Relaxed structures: amorphous Ge44As6Te50

A learned potential made each cell by melting and quenching, and DFT then relaxed it at 0 K.

A cell of the glass, with its volume free (6 As, 44 Ge and 50 Te atoms), relaxed in r2SCAN+rVV10:
100
Lattice="14.6156 0 0 0 14.6156 0 0 0 14.6156" pbc="T T T"
Ge 1.688 4.568 0.231
Ge 13.448 11.726 0.281
Ge 5.569 4.449 0.431
As 9.042 5.87 0.415
Te 6.601 0.398 0.746
Te 10.764 1.063 0.727
Ge 8.393 2.307 0.843
Te 5.468 10.406 0.946
Te 1.218 10.533 0.921
Ge 1.65 7.003 1.166
Ge 12.545 9.49 1.4
Ge 9.707 12.16 1.386
Ge 2.562 2.557 1.47
Te 13.527 6.964 1.661
Te 5.566 6.716 1.772
Te 9.807 9.402 1.885
As 4.85 2.912 2.224
Te 13.751 13.79 2.328
Ge 9.899 5.333 2.945
Ge 5.752 11.919 3.039
Te 3.831 13.731 3.024
Ge 11.598 12.445 3.234
Te 8.546 3.041 3.329
Ge 0.712 11.846 3.316
Te 8.063 13.169 3.331
Ge 4.364 5.05 3.414
Te 1.578 1.689 3.747
Te 1.913 5.983 3.723
Ge 14.492 3.87 3.794
Te 13.119 10.309 3.986
Te 8.447 7.241 4.444
Te 3.623 8.993 4.414
Ge 12.04 4.871 4.453
As 5.829 10.319 4.905
Te 11.902 2.241 5.032
Ge 10.983 8.019 5.227
Ge 8.952 11.535 5.591
Te 10.925 13.41 5.56
Ge 3.376 13.477 5.557
Ge 5.382 4.746 5.698
As 1.183 12.337 5.739
Te 5.724 2.099 5.82
Ge 2.133 10.134 6.281
Te 0.184 4.504 6.44
Ge 7.415 5.983 6.482
Ge 5.098 11.959 6.584
Ge 3.354 1.164 6.657
Te 11.441 5.919 6.885
Te 0.089 8.641 6.958
Ge 13.015 10.95 7.084
Ge 13.294 2.467 7.224
Te 10.605 9.655 7.322
Te 7.361 12.974 7.338
Te 14.598 0.23 7.437
As 8.938 2.545 7.388
Ge 2.339 3.373 7.423
Te 3.801 5.519 7.58
Te 6.391 7.994 7.752
Ge 9.183 4.915 7.855
Te 3.633 10.686 8.334
Ge 6.753 1.709 8.408
Te 10.742 13.819 8.959
Te 3.925 0.212 9.072
Ge 10.265 1.694 9.214
Te 12.3 3.24 9.559
Ge 1.284 0.544 9.795
Ge 0.335 8.998 9.848
Te 1.511 3.296 9.898
Te 12.848 10.771 9.995
Ge 7.471 7.714 10.12
Te 6.147 3.636 10.154
Te 13.635 6.715 10.201
Ge 11.299 8.149 10.263
Te 9.303 5.811 10.375
Te 8.604 10.044 10.455
Ge 8.407 13.602 10.48
Ge 4.009 2.346 11.135
Te 1.855 12.771 11.346
Te 8.925 1.717 11.536
Te 13.405 0.14 11.843
Te 3.254 10.288 12.1
Te 5.947 7.691 12.236
Ge 14.048 12.011 12.2
Te 5.626 12.978 12.225
Te 9.949 12.45 12.485
Ge 10.839 0.28 12.819
Te 0.954 8.965 12.897
Ge 7.594 9.741 12.889
Te 11.655 8.783 13.007
Ge 5.18 0.932 13.118
Te 14.553 3.664 13.08
Te 3.765 4.64 13.155
Ge 13.121 6.494 13.48
As 7.67 4.043 13.828
Te 11.115 4.742 13.903
Ge 9.304 8.29 14.057
Ge 7.463 12.031 14.077
Ge 14.367 1.244 14.198
Ge 3.651 12.006 14.208
Te 2.541 0.56 14.336

A cell of the glass, with its volume free (6 As, 44 Ge and 50 Te atoms), relaxed in r2SCAN+rVV10:
100
Lattice="14.5322 0 0 0 14.5322 0 0 0 14.5322" pbc="T T T"
Te 7.536 1.048 0.225
Te 6.486 11.642 0.376
Te 1.137 2.63 0.643
Ge 12.503 14.091 0.572
Ge 13.272 10.106 0.762
Te 2.451 6.617 1.151
Te 3.618 14.195 1.236
Te 8.855 5.287 1.317
Ge 7.659 7.65 1.366
Ge 0.469 4.956 1.83
Te 9.742 9.264 1.791
Ge 12.782 6.309 1.949
Te 14.247 12.387 1.987
Te 10.208 13.368 1.979
Te 12.405 2.062 2.136
Te 4.859 3.673 2.075
Ge 7.496 2.557 2.593
Ge 11.802 11.338 2.773
Te 14.178 8.485 2.926
Ge 10.482 6.018 3.23
Te 5.866 7.903 3.212
Te 3.65 10.726 3.227
Ge 4.227 1.262 3.257
Ge 10.036 1.874 3.464
As 9.978 8.285 4.204
Te 6.79 0.458 4.276
Ge 2.019 2.284 4.279
Te 0.494 4.713 4.438
Te 7.668 11.576 4.427
Te 0.325 0.225 4.816
Te 3.296 12.981 4.833
Ge 7.631 8.939 4.911
Ge 13.108 2.712 5.02
Te 10.57 4.125 5.061
Te 6.96 4.803 5.147
Ge 13.298 9.247 5.367
Ge 3.093 9.377 5.4
Te 11.902 11.471 5.424
Te 11.106 0.377 5.456
Te 3.076 6.784 5.701
Ge 5.606 12.21 5.907
Te 0.907 10.405 6.481
Te 3.266 2.626 6.698
Ge 5.484 6.293 6.713
Ge 6.861 1.632 6.782
Te 12.842 7.091 6.802
Ge 9.273 0.723 7.287
As 9.114 6.64 7.308
Ge 7.102 8.104 7.255
Te 4.68 10.192 7.312
Ge 0.394 0.437 7.47
Ge 8.138 4.274 7.567
Ge 2.881 0.193 7.821
Te 13.818 2.868 7.781
Ge 1.546 4.389 7.996
Te 9.561 10.63 7.977
Te 6.093 13.67 8.06
Ge 8.74 13.074 8.456
Te 13.463 13.064 8.481
Ge 1.872 8.761 8.571
Te 5.637 4.621 8.767
Ge 14.05 7.853 9.026
Te 10.633 1.919 9.161
As 10.244 7.074 9.456
As 6.577 8.463 9.784
Ge 8.939 9.049 10.042
Te 1.86 11.174 9.989
Te 12.544 9.63 10.163
Ge 2.945 1.003 10.293
Te 13.518 5.559 10.333
Te 2.352 3.602 10.556
Ge 6.715 2.362 10.75
As 5.868 10.621 10.842
Ge 13.044 14.473 10.79
Ge 14.38 2.433 11.124
Te 8.891 13.239 11.051
Ge 9.019 1.357 11.175
Te 9.169 5.467 11.213
Ge 6.541 6.059 11.161
Te 3.141 7.299 11.266
Te 5.167 0.195 11.64
Ge 3.618 9.911 11.572
Ge 14.374 10.591 11.703
Te 1.159 0.157 12.047
Te 9.462 9.751 12.503
Te 12.61 12.339 12.537
Te 6.615 3.934 12.934
Ge 14.059 5.862 12.866
Te 10.98 1.213 12.998
Ge 6.933 9.973 12.999
Ge 1.485 7.269 13.328
As 13.845 3.451 13.443
Te 6.044 7.644 13.835
Ge 0.731 9.561 13.758
Ge 4.028 3.619 14.014
Te 3.026 10.767 13.952
Ge 4.905 1.229 14.137
Te 12.12 7.156 14.051
Ge 8.642 13.067 14.193
Ge 11.418 3.449 14.457

A cell of the glass, with its volume free (6 As, 44 Ge and 50 Te atoms), relaxed in r2SCAN+rVV10:
100
Lattice="14.6002 0 0 0 14.6002 0 0 0 14.6002" pbc="T T T"
Te 13.9 12.985 0.22
Te 4.512 13.307 0.407
Te 2.053 10.061 0.629
Ge 0.276 3.92 0.89
Ge 4.038 1.333 1.075
Te 10.964 10.048 1.188
Ge 13.725 10.387 1.182
Te 7.97 0.639 1.386
Te 5.49 4.226 1.351
Te 9.649 4.749 1.563
Te 5.267 8.319 1.675
Ge 2.379 7.556 1.784
Te 1.404 1.687 1.897
Ge 7.144 6.386 1.876
Te 11.609 2.738 2.043
Te 14.017 7.268 2.332
Ge 3.597 11.097 2.711
Ge 7.588 2.941 2.756
Ge 0.209 4.858 3.239
Te 12.406 14.303 3.263
Ge 13.898 11.969 3.437
Te 1.834 13.093 3.467
Te 9.061 12.09 3.941
Ge 2.593 2.513 4.134
Te 10.442 7.917 4.071
Te 4.923 1.365 4.212
Te 2.653 5.147 4.214
Ge 9.769 5.225 4.319
Ge 7.798 8.655 4.428
Te 2.408 9.249 4.467
Te 7.074 5.959 4.594
Ge 10.467 14.008 4.969
Te 9.162 1.69 5.056
As 13.583 3.604 5.061
Te 5.129 11.664 5.516
Ge 4.871 8.944 5.57
Ge 0.925 2.317 5.949
Te 13.474 11.112 5.954
Ge 7.68 11.738 6.124
Ge 2.476 13.313 6.105
Te 13.815 7.777 6.182
Ge 1.461 10.968 6.307
Te 14.494 0 6.557
Ge 11.199 7.722 6.572
Ge 4.837 1.047 6.906
Ge 13.474 5.275 6.902
As 7.915 9.41 6.879
Ge 7.434 0.966 6.953
Te 4.581 3.762 7.606
Te 10.739 13.488 7.571
Te 10.963 5.329 7.673
As 10.227 9.637 7.766
As 8.184 13.383 7.944
Ge 2.058 3.095 8.016
Te 3.788 8.106 7.964
Ge 1.657 9.609 8.373
Te 8.094 2.86 8.676
Te 0.843 5.358 8.854
Te 7.536 6.679 8.883
Ge 6.209 9.164 9.24
Ge 0.341 13.905 9.188
Te 5.229 12.078 9.28
Te 12.111 2.284 9.389
Ge 14.263 8.366 9.487
Te 2.453 11.897 9.606
Ge 9.363 8.315 9.673
Te 2.005 1.282 9.87
Te 12.775 10.61 9.882
Ge 5.736 2.679 10.017
Ge 9.723 1.259 10.448
Te 8.406 10.633 10.589
Ge 13.15 0.206 10.946
Te 11.16 7.064 11.154
As 0.594 4.303 11.277
Ge 12.698 3.876 11.53
Te 6.475 4.927 11.453
Te 11.048 13.368 11.788
Te 6.999 14.54 11.759
Te 4.894 8.873 11.936
Ge 5.882 11.446 11.908
Te 0.987 8.581 11.958
Ge 11.774 9.452 12.002
Ge 4.37 14.197 12.349
Te 0.795 12.585 12.427
Te 9.734 2.885 12.777
Ge 0.456 6.2 12.941
Te 13.691 1.804 13.092
Te 3.553 2.148 13.113
Ge 3.269 11.629 13.216
Te 8.585 7.43 13.396
Ge 5.86 3.426 13.474
Ge 9.724 9.844 13.476
Ge 7.539 1.624 13.658
Ge 13.519 9.016 13.665
Ge 6.524 8.907 14.016
Ge 11.329 1.345 14.355
Te 7.641 11.269 14.41
Te 2.452 5.506 14.513
As 13.068 6.671 14.458
Ge 11.115 13.333 14.519

A cell of the glass, with its volume free (6 As, 44 Ge and 50 Te atoms), relaxed in r2SCAN+rVV10:
100
Lattice="14.3523 0 0 0 14.3523 0 0 0 14.3523" pbc="T T T"
Ge 11.127 1.572 0.023
Te 13.444 2.888 0.081
Ge 4.401 6.545 0.138
Ge 1.133 9.416 0.331
Te 6.306 8.799 0.794
Te 2.997 11.27 0.837
Te 9.714 5.635 0.928
Ge 8.222 10.626 0.982
Te 3.185 2.301 1.392
Ge 2.766 4.941 1.451
Ge 11.674 7.594 1.565
Te 7.191 14.166 1.58
Te 0.532 13.704 1.969
Te 6.881 3.634 2.223
Te 10.244 1.621 2.542
Ge 11.373 4.195 2.481
Te 13.824 9.813 2.475
Te 11.075 12.18 2.511
Te 0.251 5.36 2.569
Ge 0.674 2.075 2.728
Te 3.392 8.258 2.784
Ge 7.825 12.085 3.079
Ge 5.177 1.746 3.248
Ge 0.882 7.82 3.41
Ge 2.833 13.589 3.519
Ge 3.818 5.752 3.554
Ge 12.948 13.42 3.728
Te 7.938 7.496 3.801
Te 5.529 11.121 3.846
Ge 6.251 5.469 3.917
As 12.414 1.46 4.018
Te 10.183 4.615 4.889
Te 10.962 8.615 4.919
Ge 9.594 12.54 4.913
Te 1.947 11.502 5.102
Te 1.76 1.111 5.185
Ge 12.382 6.289 5.309
Ge 6.61 9.241 5.316
Ge 3.957 2.769 5.39
Te 8.463 1.017 5.525
Ge 13.721 12.153 5.721
Te 2.66 5.062 5.774
Te 0.749 8.021 6.016
Ge 13.08 9.74 5.968
Ge 11.055 2.219 6.121
As 4.553 8.213 6.244
Te 6.666 4.455 6.309
Te 5.237 13.585 6.535
Te 13.754 3.5 6.899
Te 8.318 10.418 6.91
Te 12.022 13.668 7.277
Ge 3.054 12.217 7.458
Ge 4.328 1.588 7.582
Ge 5.542 6.391 7.625
Te 11.739 6.613 7.994
Ge 8.079 1.527 8.081
Ge 0.061 1.25 8.211
Te 4.192 9.833 8.294
Ge 12.692 9.148 8.376
Ge 6.447 11.744 8.445
Te 9.924 3.32 8.718
As 14.008 5.409 8.733
As 6.037 2.539 9.084
Te 7.594 7.194 9.065
As 2.445 1.948 9.165
Te 3.548 5.781 9.259
Te 0.57 12.442 9.28
Te 10.938 10.508 9.742
Te 8.323 13.757 9.673
Ge 12.195 12.959 9.869
Te 0.378 8.404 9.974
As 13.227 2.074 10.414
Ge 2.326 14.198 10.443
Ge 8.263 4.914 10.508
Ge 6.056 0.51 10.553
Ge 10.785 1.272 10.633
Te 4.435 12.67 10.684
Ge 3.849 3.531 10.886
Ge 5.237 7.259 11.005
Ge 13.496 4.469 11.056
Ge 1.63 10.611 11.074
Te 10.22 6.635 11.291
Te 7.552 9.955 11.364
Ge 12.661 8.818 11.915
Te 1.638 4.41 12.211
Ge 13.801 1.04 12.551
Te 9.548 2.751 12.644
Te 6.074 5.301 12.681
Te 3.099 8.137 12.723
Te 5.9 1.39 12.946
Te 1.784 14.323 12.934
Ge 11.545 5.006 13.035
Te 14.067 10.944 12.976
Ge 8.336 7.832 13.134
Te 8.027 12.183 13.133
Te 11.77 13.731 13.101
Ge 4.735 10.255 13.388
Te 13.454 6.984 13.83
Ge 5.536 13.222 13.942
Te 10.365 9.426 14.268

A cell of the glass, with its volume free (6 As, 44 Ge and 50 Te atoms), relaxed in r2SCAN+rVV10:
100
Lattice="14.3658 0 0 0 14.3658 0 0 0 14.3658" pbc="T T T"
Te 11.376 0.539 0.241
Ge 8.543 0.618 0.45
Te 14.002 11.558 0.486
Te 12.105 4.269 0.631
Ge 10.168 6.23 0.737
Ge 5.669 9.546 0.822
As 9.624 11.258 0.788
Te 4.824 2.778 1.081
Ge 4.054 0.272 1.775
Te 1.392 0.898 1.852
Ge 6.051 6.158 1.944
Te 7.836 8.232 1.902
Ge 12.641 9.537 1.901
Te 0.173 7.531 1.964
Te 8.259 4.3 2.083
Te 3.781 8.275 2.097
Ge 1.26 3.527 2.173
Te 5.966 11.636 2.358
Ge 11.874 14.275 2.822
Te 7.948 0.349 3.034
Ge 6.465 2.629 3.091
Ge 13.296 3.621 3.194
Te 2.316 11.79 3.185
Te 10 12.314 3.188
Ge 14.163 12.996 3.191
Te 10.691 7.13 3.377
Ge 13.12 6.093 3.701
Te 10.926 2.198 3.906
Te 2.684 4.948 3.928
Ge 4.541 9.971 4.104
Ge 6.821 8.741 4.368
Te 13.051 10.622 4.405
Ge 5.161 4.267 4.635
Ge 9.329 5.026 4.652
Ge 1.066 9.27 4.8
Te 4.733 0.274 5.294
Ge 0.417 2.635 5.355
Te 6.908 6.228 5.542
Ge 2.674 13.025 5.478
Te 6.511 12.416 5.734
Te 8.653 9.885 5.837
Te 0.184 14.247 5.754
Te 14.002 7.049 5.957
Ge 11.494 8.535 6.195
Te 10.384 12.911 6.6
Ge 11.435 1.137 6.672
Te 3.389 7.304 6.842
Te 4.632 3.24 7.101
Ge 3.626 11.294 7.115
As 1.858 3.497 7.228
Te 13.003 3.727 7.228
Te 9.082 2.565 7.29
Te 1.052 10.402 7.339
Te 10.315 6.353 7.398
Te 5.311 9.15 7.832
Ge 8.078 13.156 7.76
Ge 8.066 7.601 8.261
Te 11.947 10.07 8.432
As 1.596 1.43 8.536
Ge 4.949 5.578 8.493
Ge 1.917 8.323 8.844
As 7.76 0.97 8.89
Te 4.022 12.995 9.144
As 0.086 6.77 9.243
Ge 13.762 2.264 9.286
Te 12.078 0.179 9.384
Ge 10.115 4.241 9.463
Te 7.583 11.455 9.794
Ge 9.443 9.14 9.86
Te 7.645 5.363 10.041
Ge 3.507 1.975 10.161
Ge 13.096 8.528 10.258
Ge 9.644 0.577 10.462
Te 3.395 4.721 10.607
Ge 3.764 8.757 10.622
Te 0.632 11.696 10.668
Ge 3.189 11.215 10.883
Te 11.139 7.012 11.206
Te 13.386 3.827 11.327
Ge 1.027 5.879 11.406
Te 11.327 11.6 11.624
Ge 9.007 12.818 11.653
Te 6.084 0.691 12.043
Te 9.746 2.663 11.964
Te 1.969 0.821 12.06
Ge 14.131 9.804 12.269
Te 8.164 8.887 12.442
Ge 8.305 6.142 12.658
Te 1.954 8.396 12.796
Ge 5.507 8.712 12.781
Te 3.748 11.738 13.384
Ge 0.126 2.394 13.46
Te 5.7 6.071 13.537
Ge 7.292 2.567 13.587
Ge 4.028 14.337 13.578
Te 11.485 8.297 13.816
Ge 13.763 6.21 14.001
As 7.954 12.684 13.957
Te 1.711 4.545 14.13
Ge 11.572 12.291 14.11

A cell of the glass, with its volume free (6 As, 44 Ge and 50 Te atoms), relaxed in r2SCAN+rVV10:
100
Lattice="14.4682 0 0 0 14.4682 0 0 0 14.4682" pbc="T T T"
Te 9.863 11.003 0
Ge 10.594 2.935 0.081
Ge 2.5 6.253 0.16
Ge 2.861 9.531 0.227
Te 10.204 5.557 0.581
Te 13.251 8.283 0.754
Te 5.41 1.003 1.128
Ge 9.065 8.633 1.101
Ge 10.853 14.077 1.1
Te 0.659 4.75 1.21
Ge 6.061 6.37 1.196
Ge 3.262 2.923 1.306
Ge 3.418 13.632 1.582
Te 12.323 2.033 1.799
Te 1.409 11.156 1.888
Te 3.782 7.759 2.031
Te 8.259 3.408 2.707
Te 7.087 9.643 2.663
Ge 13.824 9.759 2.862
Te 1.854 0.984 3.057
Ge 6.965 1.202 3.259
Ge 12.672 6.5 3.406
Te 4.055 4.39 3.487
Te 10.51 8.079 3.627
Te 11.947 11.543 3.597
Ge 1.649 5.676 3.716
Te 4.704 12.51 3.684
Ge 14.271 13.524 3.685
Te 8.917 13.963 3.697
Ge 10.426 1.967 4.117
Ge 2.956 10.521 4.085
Te 7.137 5.48 4.577
Te 11.559 4.618 4.95
Te 14.111 8.31 5.074
Ge 7.691 9.355 5.21
Ge 3.085 0.12 5.291
Te 13.092 0.734 5.398
Te 0.403 3.901 5.394
Ge 8.88 7.158 5.47
Te 5.646 1.327 5.568
Te 1.119 11.929 5.59
Ge 11.865 9.925 5.833
Te 5.14 9.409 6.035
Ge 11.522 13.196 6.059
Ge 9.377 10.834 6.305
Ge 2.392 2.444 6.411
Ge 4.579 3.691 6.456
Ge 5.16 6.242 6.531
Te 8.839 2.264 6.746
Ge 10.561 5.985 6.951
Te 7.622 12.864 7.072
As 12.857 11.653 7.519
Te 2.528 6.852 7.559
Ge 9.823 14.309 7.785
Ge 14.445 5.129 8.016
Te 12.593 7.223 7.97
Ge 1.555 12.872 8.139
Ge 10.232 3.875 8.299
Te 12.632 2.914 8.409
Te 4.257 13.187 8.389
As 9.471 9.661 8.543
Ge 5.647 9.254 8.59
Te 5.927 3.352 8.854
Te 6.528 6.796 8.864
Te 2.057 2.157 9.043
Ge 7.433 10.921 8.965
Te 1.466 10.182 9.054
Te 10.861 11.778 9.282
Ge 6.531 0.692 9.381
Ge 2.919 5.823 9.989
Ge 3.812 9.609 10.244
Te 13.901 13.847 10.15
Te 9.173 0.591 10.405
Ge 9.558 3.223 10.655
Ge 3.867 3.446 10.66
Ge 0.028 2.763 10.887
Ge 3.736 13.659 10.934
Te 0.402 5.529 11.012
Ge 0.008 11.332 11.002
Te 10.353 6.888 11.13
Te 7.262 11.697 11.412
Te 12.72 9.522 11.484
As 3.869 7.55 11.594
Ge 4.654 11.481 11.665
Te 5.476 0.861 11.867
Ge 1.469 14.123 11.882
Te 11.793 3.14 12.177
Te 7.509 3.939 12.158
Ge 12.212 5.866 12.847
Ge 8.657 6.135 12.918
As 1.827 7.958 12.933
Te 11.842 13.792 12.887
As 1.19 11.96 13.042
Te 1.394 1.812 13.23
Te 6.998 8.038 13.599
Te 4.522 4.752 13.893
Ge 12.351 10.406 13.936
Te 4.943 11.046 14.234
As 13.607 12.517 14.319
Te 8.839 1.052 14.355
